Relaxed structures from a DFT study of the reaction RuO4 → RuO3* + O* at a full inhibitor layer of trimethoxy(phenyl)silane (bound by SiPh(OMe)3 → SiC8H11O2* + CH3O*; 1.1 per nm²), less one molecule per cell, on bare TiN(100)

They can include metastable forms and reference structures, such as a clean host or a free molecule. Learned potentials proposed many of the starting structures, and made any amorphous part.

A slab (C9H14N80O7RuSiTi80), relaxed in r2SCAN+rVV10 with the first 80 atoms held:
192
Lattice="13.3585 0 0 0 13.3585 0 0 0 25" pbc="T T F"
N 0 0 6
N 6.679 0 6
Ti 4.676 0.668 6
Ti 11.355 0.668 6
N 2.672 1.336 6
N 9.351 1.336 6
Ti 0.668 2.004 6
Ti 7.347 2.004 6
N 5.343 2.672 6
N 12.023 2.672 6
Ti 3.34 3.34 6
Ti 10.019 3.34 6
N 1.336 4.008 6
N 8.015 4.008 6
Ti 6.011 4.676 6
Ti 12.691 4.676 6
N 4.008 5.343 6
N 10.687 5.343 6
Ti 2.004 6.011 6
Ti 8.683 6.011 6
N 0 6.679 6
N 6.679 6.679 6
Ti 4.676 7.347 6
Ti 11.355 7.347 6
N 2.672 8.015 6
N 9.351 8.015 6
Ti 0.668 8.683 6
Ti 7.347 8.683 6
N 5.343 9.351 6
N 12.023 9.351 6
Ti 3.34 10.019 6
Ti 10.019 10.019 6
N 1.336 10.687 6
N 8.015 10.687 6
Ti 6.011 11.355 6
Ti 12.691 11.355 6
N 4.008 12.023 6
N 10.687 12.023 6
Ti 2.004 12.691 6
Ti 8.683 12.691 6
Ti 0 0 8.112
Ti 6.679 0 8.112
N 4.676 0.668 8.112
N 11.355 0.668 8.112
Ti 2.672 1.336 8.112
Ti 9.351 1.336 8.112
N 0.668 2.004 8.112
N 7.347 2.004 8.112
Ti 5.343 2.672 8.112
Ti 12.023 2.672 8.112
N 3.34 3.34 8.112
N 10.019 3.34 8.112
Ti 1.336 4.008 8.112
Ti 8.015 4.008 8.112
N 6.011 4.676 8.112
N 12.691 4.676 8.112
Ti 4.008 5.343 8.112
Ti 10.687 5.343 8.112
N 2.004 6.011 8.112
N 8.683 6.011 8.112
Ti 0 6.679 8.112
Ti 6.679 6.679 8.112
N 4.676 7.347 8.112
N 11.355 7.347 8.112
Ti 2.672 8.015 8.112
Ti 9.351 8.015 8.112
N 0.668 8.683 8.112
N 7.347 8.683 8.112
Ti 5.343 9.351 8.112
Ti 12.023 9.351 8.112
N 3.34 10.019 8.112
N 10.019 10.019 8.112
Ti 1.336 10.687 8.112
Ti 8.015 10.687 8.112
N 6.011 11.355 8.112
N 12.691 11.355 8.112
Ti 4.008 12.023 8.112
Ti 10.687 12.023 8.112
N 2.004 12.691 8.112
N 8.683 12.691 8.112
N 6.681 0.001 10.236
Ti 4.675 0.668 10.212
N 2.679 1.34 10.23
Ti 0.672 2.003 10.212
Ti 7.365 2.019 10.222
N 5.346 2.674 10.232
N 12.02 2.685 10.246
Ti 3.343 3.343 10.218
Ti 9.999 3.361 10.235
N 1.331 4.016 10.238
Ti 6.047 4.669 10.204
Ti 12.666 4.722 10.214
N 4.008 5.346 10.242
N 10.687 5.346 10.238
Ti 1.971 6.025 10.211
Ti 8.725 6.014 10.237
N 6.689 6.676 10.243
N 13.354 6.68 10.236
Ti 4.674 7.348 10.218
N 2.66 8.018 10.24
N 9.351 8.008 10.236
Ti 0.616 8.651 10.21
Ti 7.379 8.669 10.213
N 5.353 9.345 10.238
N 12.022 9.344 10.235
Ti 3.342 10.014 10.213
Ti 10.047 9.977 10.211
N 1.332 10.676 10.242
N 8.023 10.682 10.241
Ti 6.004 11.349 10.214
Ti 12.669 11.333 10.227
N 4.005 12.022 10.232
N 10.683 12.008 10.246
Ti 2 12.703 10.225
Ti 8.7 12.696 10.239
N 13.352 13.351 10.24
Ti 11.352 0.668 10.275
N 9.355 1.345 10.254
N 8.017 4.018 10.267
Ti 11.352 7.35 10.306
Ti 2.684 1.353 12.23
Ti 5.347 2.667 12.222
Ti 12.097 2.737 12.232
Ti 1.368 3.989 12.227
Ti 4.007 5.34 12.221
Ti 6.656 6.684 12.223
Ti 2.689 8.021 12.224
Ti 5.332 9.358 12.227
Ti 1.358 10.677 12.22
Ti 7.979 10.698 12.221
Ti 4.001 12.025 12.227
Ti 0.116 13.349 12.237
Ti 6.656 13.331 12.223
Ti 9.217 1.386 12.292
N 0.686 2.006 12.331
N 10.02 3.342 12.331
N 5.984 4.693 12.323
N 12.713 4.655 12.313
N 8.651 6.016 12.316
N 11.349 7.349 12.312
N 0.708 8.692 12.315
N 10.002 10.033 12.334
N 12.717 11.35 12.333
Ti 10.653 11.91 12.275
N 4.677 0.666 12.384
N 7.315 2 12.366
N 3.35 3.345 12.385
N 2.027 6.007 12.353
N 4.673 7.347 12.384
N 7.329 8.688 12.363
N 3.341 10.014 12.382
N 6.001 11.351 12.386
N 2.021 12.686 12.392
N 8.664 12.681 12.37
N 11.363 0.668 12.56
Ti 7.975 4.036 12.566
Ti 10.657 5.303 12.671
Ti 0.054 6.65 12.686
Ti 9.292 8.048 12.694
Ti 12.083 9.372 12.693
Si 11.112 0.545 14.248
Ru 11.427 7.333 14.298
O 7.857 4.139 14.38
O 10.754 5.395 14.419
O 13.349 6.657 14.44
O 9.476 8.008 14.427
O 12.055 9.28 14.438
O 9.659 1.28 14.512
O 10.925 12.279 14.486
H 11.631 3.349 14.977
C 12.52 1.355 15.114
C 12.537 2.762 15.137
H 6.58 5.577 15.117
H 8.325 5.995 15.144
C 0.361 0.661 15.342
C 7.6 5.183 15.272
H 10.237 10.539 15.31
H 0.369 12.932 15.336
C 0.366 3.46 15.362
H 0.346 4.548 15.356
C 10.157 11.608 15.506
H 9.117 11.942 15.455
C 1.545 1.358 15.57
C 1.548 2.753 15.57
H 8.087 1.835 15.706
C 9.174 1.864 15.735
H 2.476 3.29 15.737
H 2.465 0.813 15.753
H 9.494 2.903 15.793
H 7.657 4.819 16.306
H 10.578 11.837 16.486
H 9.548 1.292 16.587
